Relaxed structures from a DFT study of SiH2Br2 adsorbed on W(110)

They can include metastable forms and reference structures, such as a clean host or a free molecule. Learned potentials proposed many of the starting structures, and made any amorphous part.

A slab (Br2H2SiW64), relaxed in rev-vdW-DF2 with the first 32 atoms held:
69
Lattice="10.9878 0 0 -3.6626 10.3594 0 0 0 25" pbc="T T F"
W 0 0 6
W 2.747 0 6
W 5.494 0 6
W 8.241 0 6
W -0.916 2.59 6
W 1.831 2.59 6
W 4.578 2.59 6
W 7.325 2.59 6
W -1.831 5.18 6
W 0.916 5.18 6
W 3.663 5.18 6
W 6.41 5.18 6
W -2.747 7.769 6
W 0 7.769 6
W 2.747 7.769 6
W 5.494 7.769 6
W 0.916 1.295 8.243
W 3.663 1.295 8.243
W 6.41 1.295 8.243
W 9.156 1.295 8.243
W 0 3.885 8.243
W 2.747 3.885 8.243
W 5.494 3.885 8.243
W 8.241 3.885 8.243
W -0.916 6.475 8.243
W 1.831 6.475 8.243
W 4.578 6.475 8.243
W 7.325 6.475 8.243
W -1.831 9.064 8.243
W 0.916 9.064 8.243
W 3.663 9.064 8.243
W 6.41 9.064 8.243
W 2.745 0.002 10.503
W 5.503 0.005 10.473
W 10.983 0.004 10.471
W -0.904 2.59 10.495
W 1.839 2.601 10.465
W 4.583 2.588 10.492
W 7.337 2.582 10.496
W 0.906 5.188 10.496
W 3.659 5.182 10.496
W 6.412 5.176 10.492
W 9.154 5.169 10.473
W -0.007 7.774 10.498
W 2.736 7.776 10.496
W 5.486 7.758 10.465
W 8.238 7.771 10.503
W 4.582 10.349 10.494
W 3.687 1.312 12.645
W -0.004 3.908 12.648
W 7.317 6.446 12.645
W 3.639 9.06 12.647
W 0.952 1.314 12.713
W 6.415 1.288 12.661
W 9.13 1.313 12.712
W 2.751 3.889 12.651
W 5.502 3.879 12.662
W 8.249 3.883 12.661
W 1.875 6.444 12.657
W -0.921 6.454 12.685
W 4.576 6.469 12.651
W 6.403 9.024 12.713
W -1.863 9.086 12.665
W 0.933 9.077 12.685
H 1.149 1.15 14.528
H 6.621 8.893 14.528
Si 10.615 0.263 14.566
Br -0.554 8.162 14.781
Br 10.61 0.267 16.801

A slab (Br2H2SiW64), relaxed in rev-vdW-DF2 with the first 32 atoms held:
69
Lattice="10.9878 0 0 -3.6626 10.3594 0 0 0 25" pbc="T T F"
W 0 0 6
W 2.747 0 6
W 5.494 0 6
W 8.241 0 6
W -0.916 2.59 6
W 1.831 2.59 6
W 4.578 2.59 6
W 7.325 2.59 6
W -1.831 5.18 6
W 0.916 5.18 6
W 3.663 5.18 6
W 6.41 5.18 6
W -2.747 7.769 6
W 0 7.769 6
W 2.747 7.769 6
W 5.494 7.769 6
W 0.916 1.295 8.243
W 3.663 1.295 8.243
W 6.41 1.295 8.243
W 9.156 1.295 8.243
W 0 3.885 8.243
W 2.747 3.885 8.243
W 5.494 3.885 8.243
W 8.241 3.885 8.243
W -0.916 6.475 8.243
W 1.831 6.475 8.243
W 4.578 6.475 8.243
W 7.325 6.475 8.243
W -1.831 9.064 8.243
W 0.916 9.064 8.243
W 3.663 9.064 8.243
W 6.41 9.064 8.243
W 8.249 0.011 10.465
W -0.912 2.588 10.496
W 1.841 2.581 10.497
W 4.58 2.601 10.473
W 7.322 2.594 10.492
W 0.908 5.168 10.465
W 3.652 5.18 10.495
W 6.398 5.188 10.496
W 9.152 5.181 10.492
W 0.002 7.768 10.503
W 2.751 7.767 10.47
W 5.49 7.78 10.495
W 8.231 7.764 10.473
W -3.651 10.353 10.497
W -0.909 10.354 10.498
W 1.834 10.358 10.503
W 6.418 1.325 12.645
W 2.751 3.86 12.647
W -0.941 6.457 12.645
W 6.434 9.069 12.647
W 0.872 1.326 12.659
W 3.669 1.315 12.685
W 9.159 1.301 12.651
W -0.004 3.881 12.651
W 5.484 3.888 12.661
W 8.232 3.891 12.662
W 1.794 6.452 12.714
W 4.603 6.457 12.711
W 7.319 6.483 12.661
W 0.949 9.041 12.668
W -1.848 9.052 12.685
W 3.671 9.107 12.715
H 1.602 6.588 14.528
H 3.483 9.24 14.53
Si 3.1 7.519 14.564
Br -0.362 9.968 14.782
Br 3.091 7.524 16.799

A slab (Br2H2SiW64), relaxed in rev-vdW-DF2 with the first 32 atoms held:
69
Lattice="10.9878 0 0 -3.6626 10.3594 0 0 0 25" pbc="T T F"
W 0 0 6
W 2.747 0 6
W 5.494 0 6
W 8.241 0 6
W -0.916 2.59 6
W 1.831 2.59 6
W 4.578 2.59 6
W 7.325 2.59 6
W -1.831 5.18 6
W 0.916 5.18 6
W 3.663 5.18 6
W 6.41 5.18 6
W -2.747 7.769 6
W 0 7.769 6
W 2.747 7.769 6
W 5.494 7.769 6
W 0.916 1.295 8.243
W 3.663 1.295 8.243
W 6.41 1.295 8.243
W 9.156 1.295 8.243
W 0 3.885 8.243
W 2.747 3.885 8.243
W 5.494 3.885 8.243
W 8.241 3.885 8.243
W -0.916 6.475 8.243
W 1.831 6.475 8.243
W 4.578 6.475 8.243
W 7.325 6.475 8.243
W -1.831 9.064 8.243
W 0.916 9.064 8.243
W 3.663 9.064 8.243
W 6.41 9.064 8.243
W 0.002 0.005 10.485
W 5.49 0.006 10.488
W 8.236 0.005 10.494
W 1.814 2.576 10.463
W 4.566 2.599 10.496
W 7.302 2.595 10.486
W 10.055 2.594 10.496
W -1.83 5.182 10.496
W 0.917 5.175 10.502
W 3.659 5.186 10.469
W 6.408 5.178 10.501
W -2.735 7.765 10.492
W 0.015 7.774 10.492
W 2.755 7.774 10.494
W 5.509 7.786 10.46
W -0.911 10.355 10.491
W 0.89 1.28 12.64
W 9.142 1.28 12.647
W 6.397 9.066 12.649
W 3.656 1.268 12.652
W 6.387 1.313 12.652
W 0.035 3.827 12.664
W 2.719 3.848 12.69
W 5.522 3.918 12.698
W 8.206 3.908 12.685
W -0.929 6.496 12.714
W 1.867 6.487 12.716
W 4.612 6.515 12.676
W 7.298 6.516 12.66
W -1.857 9.062 12.656
W 0.914 9.068 12.679
W 3.646 9.074 12.657
H 0.565 7.383 13.802
H 2.992 3.673 14.495
Si 3.511 5.327 14.528
Br -1.258 4.736 14.778
Br 3.538 5.34 16.769

A slab (Br2H2SiW64), relaxed in rev-vdW-DF2 with the first 32 atoms held:
69
Lattice="10.9878 0 0 -3.6626 10.3594 0 0 0 25" pbc="T T F"
W 0 0 6
W 2.747 0 6
W 5.494 0 6
W 8.241 0 6
W -0.916 2.59 6
W 1.831 2.59 6
W 4.578 2.59 6
W 7.325 2.59 6
W -1.831 5.18 6
W 0.916 5.18 6
W 3.663 5.18 6
W 6.41 5.18 6
W -2.747 7.769 6
W 0 7.769 6
W 2.747 7.769 6
W 5.494 7.769 6
W 0.916 1.295 8.243
W 3.663 1.295 8.243
W 6.41 1.295 8.243
W 9.156 1.295 8.243
W 0 3.885 8.243
W 2.747 3.885 8.243
W 5.494 3.885 8.243
W 8.241 3.885 8.243
W -0.916 6.475 8.243
W 1.831 6.475 8.243
W 4.578 6.475 8.243
W 7.325 6.475 8.243
W -1.831 9.064 8.243
W 0.916 9.064 8.243
W 3.663 9.064 8.243
W 6.41 9.064 8.243
W 0 0 10.468
W 2.74 0.001 10.501
W 5.494 0 10.486
W -0.912 2.584 10.501
W 1.845 2.61 10.462
W 4.585 2.586 10.492
W 7.336 2.582 10.496
W -1.831 5.18 10.486
W 0.91 5.185 10.492
W 3.663 5.18 10.498
W 6.416 5.174 10.492
W 5.48 7.75 10.462
W -0.011 7.777 10.496
W 2.74 7.774 10.492
W 8.237 7.776 10.501
W 4.585 10.358 10.501
W 2.752 3.892 12.644
W 4.573 6.467 12.644
W 0.943 1.333 12.658
W 3.69 1.299 12.651
W 6.404 1.291 12.662
W 9.117 1.323 12.73
W -0.006 3.912 12.651
W 5.498 3.882 12.663
W 8.242 3.891 12.662
W 7.331 6.448 12.651
W -0.917 6.468 12.662
W 1.827 6.478 12.663
W -1.792 9.037 12.73
W 6.382 9.026 12.658
W 0.921 9.068 12.662
W 3.635 9.06 12.651
Si 0 0 14.53
H 0.993 1.403 14.497
H 6.334 8.955 14.497
Br 9.356 1.154 15.74
Br -2.028 9.203 15.736

A slab (Br2H2SiW64), relaxed in rev-vdW-DF2 with the first 32 atoms held:
69
Lattice="10.9878 0 0 -3.6626 10.3594 0 0 0 25" pbc="T T F"
W 0 0 6
W 2.747 0 6
W 5.494 0 6
W 8.241 0 6
W -0.916 2.59 6
W 1.831 2.59 6
W 4.578 2.59 6
W 7.325 2.59 6
W -1.831 5.18 6
W 0.916 5.18 6
W 3.663 5.18 6
W 6.41 5.18 6
W -2.747 7.769 6
W 0 7.769 6
W 2.747 7.769 6
W 5.494 7.769 6
W 0.916 1.295 8.243
W 3.663 1.295 8.243
W 6.41 1.295 8.243
W 9.156 1.295 8.243
W 0 3.885 8.243
W 2.747 3.885 8.243
W 5.494 3.885 8.243
W 8.241 3.885 8.243
W -0.916 6.475 8.243
W 1.831 6.475 8.243
W 4.578 6.475 8.243
W 7.325 6.475 8.243
W -1.831 9.064 8.243
W 0.916 9.064 8.243
W 3.663 9.064 8.243
W 6.41 9.064 8.243
W 2.744 0.005 10.48
W 5.497 0 10.485
W 8.238 0 10.485
W 1.826 2.584 10.482
W 4.567 2.587 10.481
W 7.321 2.6 10.498
W 10.062 2.58 10.474
W 0.914 5.19 10.507
W 3.663 5.173 10.504
W 6.409 5.187 10.504
W 9.157 5.169 10.507
W -2.742 7.776 10.482
W 0.01 7.779 10.474
W 2.751 7.76 10.497
W 5.505 7.772 10.481
W -3.66 10.354 10.48
W 3.687 1.287 12.643
W 9.145 1.29 12.646
W 0.927 9.069 12.646
W 6.385 9.072 12.643
W 0.917 1.256 12.661
W 6.415 1.286 12.653
W -0.017 3.807 12.687
W 8.301 3.839 12.715
W 2.801 3.858 12.698
W 5.53 3.857 12.677
W 1.772 6.519 12.717
W 4.541 6.503 12.677
W 7.271 6.501 12.699
W -0.899 6.554 12.687
W -1.833 9.103 12.661
W 3.657 9.073 12.653
H 1.28 2.901 13.755
H -2.198 7.455 13.758
Si -0.429 5.19 14.68
Br 6.973 4.769 14.816
Br 3.11 5.585 14.817
